Relaxed structures: ZrSi on BAs(110)

The contact is strained to fit the semiconductor's face, in one or more orientations, and the learned potential PET-MAD chose the terminations. DFT then relaxed each cell, with the semiconductor's middle held.

A periodic cell with two interfaces (As48B42Si24Zr30), relaxed in r2SCAN:
144
Lattice="6.769 0 0 0 9.5728 0 -0.9103 -4.0516 35.5897" pbc="T T T"
B 1.692 2.393 0
B 5.077 2.393 0
As 0 3.59 0
As 3.385 3.59 0
B 1.692 7.18 0
B 5.077 7.18 0
As 0 8.376 0
As 3.385 8.376 0
B 0 0 1.692
B 3.385 0 1.692
As 1.692 1.197 1.692
As 5.077 1.197 1.692
B 0 4.786 1.692
B 3.385 4.786 1.692
As 1.692 5.983 1.692
As 5.077 5.983 1.692
B 1.692 2.393 3.384
B 5.077 2.393 3.384
As 0 3.59 3.384
As 3.385 3.59 3.384
B 1.692 7.18 3.384
B 5.077 7.18 3.384
As 0 8.376 3.384
As 3.385 8.376 3.384
B -0.004 -0.018 5.064
B 3.393 -0.006 5.096
As 1.693 1.178 5.067
As 5.086 1.196 5.074
B 0.012 4.812 5.056
B 3.379 4.788 5.073
As 1.705 5.995 5.086
As 5.067 5.981 5.098
B 1.688 2.388 6.737
B 5.114 2.442 6.724
As 0.029 3.624 6.722
As 3.389 3.567 6.746
As -0.008 8.32 6.728
B 1.708 7.17 6.805
B 5.048 7.159 6.83
As 3.386 8.384 6.824
B -0.055 -0.01 8.327
As 1.646 1.166 8.409
As 5.126 1.296 8.421
B 3.35 4.742 8.425
B 0.032 4.845 8.367
B 3.442 0.11 8.453
As 1.731 6.042 8.575
As 5.061 5.954 8.586
As -0.153 8.387 10.008
As -0.043 3.78 10.095
B 1.496 2.249 10.174
As 3.011 3.488 10.157
As 3.743 -0.371 10.473
Zr 6.286 1.354 11.158
Zr 1.964 7.548 11.247
Zr 4.641 4.828 11.444
Zr 3.077 1.505 12.306
Zr 1.145 4.528 12.424
Zr 5.37 7.852 12.351
Si 0.957 -0.17 13.174
Si 5.544 3.01 13.248
Si 3.257 6.237 13.266
Si 5.365 0.566 13.789
Si 0.866 6.961 13.774
Si 3.272 3.801 13.868
Zr 3.181 -0.967 14.699
Zr 0.986 2.193 14.688
Zr 5.529 5.402 14.712
Zr -0.171 -0.984 15.753
Zr 4.362 2.196 15.779
Zr 2.097 5.407 15.773
Si -0.188 3.77 16.649
Si 4.317 6.975 16.642
Si 2.048 0.583 16.655
Si 4.388 -0.163 17.24
Si 2.145 3.036 17.237
Si -0.109 6.228 17.239
Zr 2.096 -1.782 18.119
Zr -0.166 1.406 18.12
Zr 4.362 4.607 18.12
Zr 5.479 -1.779 19.191
Zr 3.218 1.413 19.195
Zr 0.981 4.603 19.194
Si 1.002 -0.167 20.074
Si 5.53 3.033 20.064
Si 3.286 6.222 20.072
Si 5.434 0.59 20.655
Si 3.188 3.78 20.66
Si 0.939 6.961 20.678
Zr 3.209 -0.981 21.528
Zr 0.961 2.196 21.548
Zr 5.515 5.387 21.549
Zr -0.19 -0.987 22.598
Zr 4.327 2.207 22.582
Zr 2.163 5.395 22.646
Si 4.378 -2.593 23.466
Si 1.919 0.517 23.529
Si -0.156 3.782 23.522
Si 4.292 -0.143 24.037
Si 2.156 2.963 24.095
Si -0.075 6.228 24.1
Zr 2.196 -1.963 24.926
Zr -0.378 1.518 24.905
Zr 4.544 4.667 25.056
Zr 5.487 -1.528 25.944
Zr 2.829 0.961 26.12
Zr 1.223 4.492 26.179
As 4.515 2.65 26.848
B 5.889 5.545 27.09
As 3.861 6.412 27.131
As 0.755 -2.639 27.18
As 0.689 2.002 27.244
As 5.837 -0.508 28.698
As 2.517 -0.439 28.706
B 4.118 -1.754 28.832
B 4.225 3.229 28.832
As 2.459 4.323 28.826
B 0.811 -1.612 28.925
B 0.739 3.169 28.917
As 5.873 4.462 28.902
As 4.161 -2.871 30.541
B 2.492 0.729 30.462
B 5.825 0.701 30.464
As 0.765 1.894 30.527
As 4.177 1.939 30.469
B 2.469 5.517 30.523
As 0.809 -2.832 30.555
B 5.881 5.583 30.582
B 0.782 -1.658 32.205
B 4.166 -1.658 32.205
As 2.474 -0.462 32.205
As 5.859 -0.462 32.205
B 0.782 3.128 32.205
B 4.166 3.128 32.205
As 2.474 4.325 32.205
As 5.859 4.325 32.205
As 0.782 -2.855 33.897
As 4.166 -2.855 33.897
B 2.474 0.735 33.897
B 5.859 0.735 33.897
As 0.782 1.931 33.897
As 4.166 1.931 33.897
B 2.474 5.521 33.897
B 5.859 5.521 33.897
